Relaxed crystal structures

Na2GeAs2 (Ibam), relaxed in r2SCAN+rVV10:
{"group": "Ibam", "cell": {"a": 6.596, "b": 11.6, "c": 6.461}, "sites": [["Na", "8j", 0.1496, 0.3637, 0], ["Ge", "4a", 0, 0, 0.25], ["As", "8j", 0.1959, 0.1128, 0]]}

Na2SnAs2 (P-4m2), relaxed in r2SCAN+rVV10:
{"group": "P-4m2", "cell": {"a": 4.12, "c": 7.25}, "sites": [["Na", "2g", 0, 0.5, 0.6465], ["Sn", "1a", 0, 0, 0], ["As", "2g", 0, 0.5, 0.2308]]}

Rb2SnBi2 (Ibam), relaxed in r2SCAN+rVV10:
{"group": "Ibam", "cell": {"a": 7.837, "b": 15.052, "c": 7.584}, "sites": [["Rb", "8j", 0.172, 0.3642, 0], ["Sn", "4a", 0, 0, 0.25], ["Bi", "8j", 0.1815, 0.1139, 0]]}

Cs2SnBi2 (Ibam), relaxed in r2SCAN+rVV10:
{"group": "Ibam", "cell": {"a": 8.169, "b": 15.693, "c": 7.608}, "sites": [["Cs", "8j", 0.1718, 0.3615, 0], ["Sn", "4a", 0, 0, 0.25], ["Bi", "8j", 0.1764, 0.1079, 0]]}

Fr2SnBi2 (Ibam), relaxed in r2SCAN+rVV10:
{"group": "Ibam", "cell": {"a": 8.286, "b": 15.933, "c": 7.634}, "sites": [["Fr", "8j", 0.1693, 0.36, 0], ["Sn", "4a", 0, 0, 0.25], ["Bi", "8j", 0.1743, 0.1058, 0]]}

Na2SnAs2 (Cmc21), relaxed in r2SCAN+rVV10:
{"group": "Cmc2_1", "cell": {"a": 4.268, "b": 16.912, "c": 6.878}, "sites": [["Na", "4a", 0, 0.3102, 0.53], ["Na", "4a", 0, 0.465, 0.2539], ["Sn", "4a", 0, 0.092, 0.4164], ["As", "4a", 0, 0.0589, 0.0403], ["As", "4a", 0, 0.322, 0.0145]]}

Na2SnP2 (Cmc21), relaxed in r2SCAN+rVV10:
{"group": "Cmc2_1", "cell": {"a": 4.085, "b": 16.374, "c": 6.985}, "sites": [["Na", "4a", 0, 0.3052, 0.53], ["Na", "4a", 0, 0.4518, 0.2293], ["Sn", "4a", 0, 0.0878, 0.3751], ["P", "4a", 0, 0.0571, 0.0167], ["P", "4a", 0, 0.3246, -0.0442]]}

Cs2PbBi2 (Ibam), relaxed in r2SCAN+rVV10:
{"group": "Ibam", "cell": {"a": 8.21, "b": 15.758, "c": 7.74}, "sites": [["Cs", "8j", 0.1739, 0.3629, 0], ["Pb", "4a", 0, 0, 0.25], ["Bi", "8j", 0.1814, 0.1114, 0]]}

Li2SnAs2 (Cmc21), relaxed in r2SCAN:
{"group": "Cmc2_1", "cell": {"a": 4.09, "b": 15.598, "c": 6.592}, "sites": [["Li", "4a", 0, 0.3193, 0.53], ["Li", "4a", 0, 0.4686, 0.2996], ["Sn", "4a", 0, 0.0996, 0.4863], ["As", "4a", 0, 0.0657, 0.0936], ["As", "4a", 0, 0.3122, 0.1229]]}

Li2SnAs2 (I-42d), relaxed in r2SCAN:
{"group": "I-42d", "cell": {"a": 6.988, "c": 9.452}, "sites": [["Li", "8d", 0.5923, 0.25, 0.125], ["Sn", "4a", 0, 0, 0], ["As", "8d", 0.2207, 0.25, 0.125]]}

Na2SnAs2 (I-42d), relaxed in r2SCAN+rVV10:
{"group": "I-42d", "cell": {"a": 6.947, "c": 10.983}, "sites": [["Na", "8d", 0.6188, 0.25, 0.125], ["Sn", "4a", 0, 0, 0], ["As", "8d", 0.205, 0.25, 0.125]]}

Na2SnSb2 (I-42d), relaxed in r2SCAN:
{"group": "I-42d", "cell": {"a": 7.404, "c": 11.956}, "sites": [["Na", "8d", 0.6323, 0.25, 0.125], ["Sn", "4a", 0, 0, 0], ["Sb", "8d", 0.2107, 0.25, 0.125]]}

Li2SnSb2 (I-42d), relaxed in r2SCAN:
{"group": "I-42d", "cell": {"a": 7.515, "c": 10.259}, "sites": [["Li", "8d", 0.5973, 0.25, 0.125], ["Sn", "4a", 0, 0, 0], ["Sb", "8d", 0.2212, 0.25, 0.125]]}

Na2SnAs2 (Pna21), relaxed in r2SCAN+rVV10:
{"group": "Pna2_1", "cell": {"a": 7.366, "b": 10.278, "c": 7.077}, "sites": [["Na", "4a", 0.2095, 0.3124, 0.6], ["Na", "4a", 0.1822, 0.4709, 0.118], ["Sn", "4a", 0.0765, 0.1259, 0.0108], ["As", "4a", 0.4126, 0.16, 0.8987], ["As", "4a", 0.0238, 0.1019, 0.3766]]}

Na2SnSb2 (I-42d), relaxed in r2SCAN+rVV10:
{"group": "I-42d", "cell": {"a": 7.309, "c": 11.992}, "sites": [["Na", "8d", 0.6375, 0.25, 0.125], ["Sn", "4a", 0, 0, 0], ["Sb", "8d", 0.2144, 0.25, 0.125]]}

Fr2SnBi2 (C2/m), relaxed in r2SCAN+rVV10:
{"group": "C2/m", "cell": {"a": 14.453, "b": 5.807, "c": 13.082, "beta": 125.56}, "sites": [["Fr", "4i", 0.6591, 0, 0.1762], ["Fr", "4i", 0.0865, 0, 0.3999], ["Sn", "4i", 0.3634, 0, 0.1461], ["Bi", "4i", 0.1184, 0, -0.056], ["Bi", "4i", 0.3744, 0, 0.3821]]}

Fr2SnBi2 (Cccm), relaxed in r2SCAN+rVV10:
{"group": "Cccm", "cell": {"a": 8.382, "b": 15.03, "c": 7.484}, "sites": [["Fr", "8l", 0.852, 0.3678, 0], ["Sn", "4a", 0, 0, 0.25], ["Bi", "8l", 0.1616, 0.1218, 0]]}
